Relaxed crystal structures

LaRhGa4Ge2 (P4/mmm), relaxed in r2SCAN:
{"group": "P4/mmm", "cell": {"a": 4.394, "c": 7.87}, "sites": [["La", "1a", 0, 0, 0], ["Rh", "1b", 0, 0, 0.5], ["Ga", "4i", 0, 0.5, 0.335], ["Ge", "2h", 0.5, 0.5, 0.1524]]}

LaCo3Ga2 (P6/mmm), relaxed in r2SCAN:
{"group": "P6/mmm", "cell": {"a": 5.379, "c": 3.786}, "sites": [["La", "1a", 0, 0, 0], ["Ga", "2c", "1/3", "2/3", 0], ["Co", "3g", 0.5, 0, 0.5]]}

La2Fe3Ga9 (Cmcm), relaxed in r2SCAN:
{"group": "Cmcm", "cell": {"a": 12.717, "b": 7.642, "c": 10.106}, "sites": [["La", "8g", 0.3379, 0.3402, 0.25], ["Fe", "8e", 0.325, 0, 0], ["Fe", "4a", 0, 0, 0], ["Ga", "4c", 0, 0.1422, 0.25], ["Ga", "8g", 0.1034, 0.4414, 0.25], ["Ga", "8f", 0, 0.3431, 0.5563], ["Ga", "16h", 0.162, 0.1796, 0.067]]}

La2CoGa6 (Fm-3m), relaxed in r2SCAN:
{"group": "Fm-3m", "cell": {"a": 8.884}, "sites": [["La", "8c", 0.25, 0.25, 0.25], ["Co", "4a", 0, 0, 0], ["Ga", "24e", 0.2802, 0, 0]]}

La2FeGa6 (Fm-3m), relaxed in PBEsol:
{"group": "Fm-3m", "cell": {"a": 8.827}, "sites": [["La", "8c", 0.25, 0.25, 0.25], ["Fe", "4a", 0, 0, 0], ["Ga", "24e", 0.28, 0, 0]]}

BaLaCoGa6 (F-43m), relaxed in r2SCAN:
{"group": "F-43m", "cell": {"a": 9.104}, "sites": [["La", "4c", 0.25, 0.25, 0.25], ["Ba", "4d", 0.75, 0.75, 0.75], ["Co", "4a", 0, 0, 0], ["Ga", "24f", 0.2846, 0, 0]]}

LaFeGa6 (P4/mmm), relaxed in r2SCAN:
{"group": "P4/mmm", "cell": {"a": 4.318, "c": 7.94}, "sites": [["La", "1a", 0, 0, 0], ["Fe", "1b", 0, 0, 0.5], ["Ga", "4i", 0, 0.5, 0.3346], ["Ga", "2h", 0.5, 0.5, 0.1526]]}

LaCoGa6 (P4/mmm), relaxed in r2SCAN:
{"group": "P4/mmm", "cell": {"a": 4.224, "c": 8.024}, "sites": [["La", "1a", 0, 0, 0], ["Co", "1b", 0, 0, 0.5], ["Ga", "4i", 0, 0.5, 0.3409], ["Ga", "2h", 0.5, 0.5, 0.1517]]}

LaFeGa2Al4 (P4/mmm), relaxed in PBEsol:
{"group": "P4/mmm", "cell": {"a": 4.159, "c": 8.252}, "sites": [["La", "1a", 0, 0, 0], ["Fe", "1b", 0, 0, 0.5], ["Al", "4i", 0, 0.5, 0.3406], ["Ga", "2h", 0.5, 0.5, 0.146]]}

LaFeZn2Ga4 (P-4m2), relaxed in PBEsol:
{"group": "P-4m2", "cell": {"a": 4.212, "c": 7.993}, "sites": [["La", "1a", 0, 0, 0], ["Fe", "1d", 0, 0, 0.5], ["Zn", "2g", 0, 0.5, 0.3306], ["Ga", "2g", 0, 0.5, 0.6585], ["Ga", "2f", 0.5, 0.5, 0.1516]]}

LaFeGa4Ge2 (P4/mmm), relaxed in r2SCAN:
{"group": "P4/mmm", "cell": {"a": 4.284, "c": 8.137}, "sites": [["La", "1a", 0, 0, 0], ["Fe", "1b", 0, 0, 0.5], ["Ga", "4i", 0, 0.5, 0.3411], ["Ge", "2h", 0.5, 0.5, 0.1499]]}

LaFeGa5Ge (P4mm), relaxed in r2SCAN:
{"group": "P4mm", "cell": {"a": 4.339, "c": 7.934}, "sites": [["La", "1a", 0, 0, 0], ["Fe", "1a", 0, 0, 0.4994], ["Ga", "2c", 0.5, 0, 0.3372], ["Ga", "2c", 0.5, 0, 0.6658], ["Ge", "1b", 0.5, 0.5, 0.1486], ["Ga", "1b", 0.5, 0.5, 0.8421]]}

LaFe2Ga6 (P4/mmm), relaxed in r2SCAN:
{"group": "P4/mmm", "cell": {"a": 4.259, "c": 8.376}, "sites": [["La", "1a", 0, 0, 0], ["Fe", "1b", 0, 0, 0.5], ["Fe", "1d", 0.5, 0.5, 0.5], ["Ga", "4i", 0, 0.5, 0.332], ["Ga", "2h", 0.5, 0.5, 0.1481]]}

La2Fe3Ga14 (I4mm), relaxed in r2SCAN:
{"group": "I4mm", "cell": {"a": 4.293, "c": 37.207}, "sites": [["La", "2a", 0, 0, 0], ["La", "2a", 0, 0, 0.3454], ["Fe", "2a", 0, 0, 0.1034], ["Fe", "2a", 0, 0, 0.1761], ["Fe", "2a", 0, 0, 0.2414], ["Ga", "2a", 0, 0, 0.4616], ["Ga", "2a", 0, 0, 0.5273], ["Ga", "2a", 0, 0, 0.819], ["Ga", "2a", 0, 0, 0.8846], ["Ga", "4b", 0, 0.5, 0.068], ["Ga", "4b", 0, 0.5, 0.1382], ["Ga", "4b", 0, 0.5, 0.2093], ["Ga", "4b", 0, 0.5, 0.2784], ["Ga", "4b", 0, 0.5, 0.4231]]}
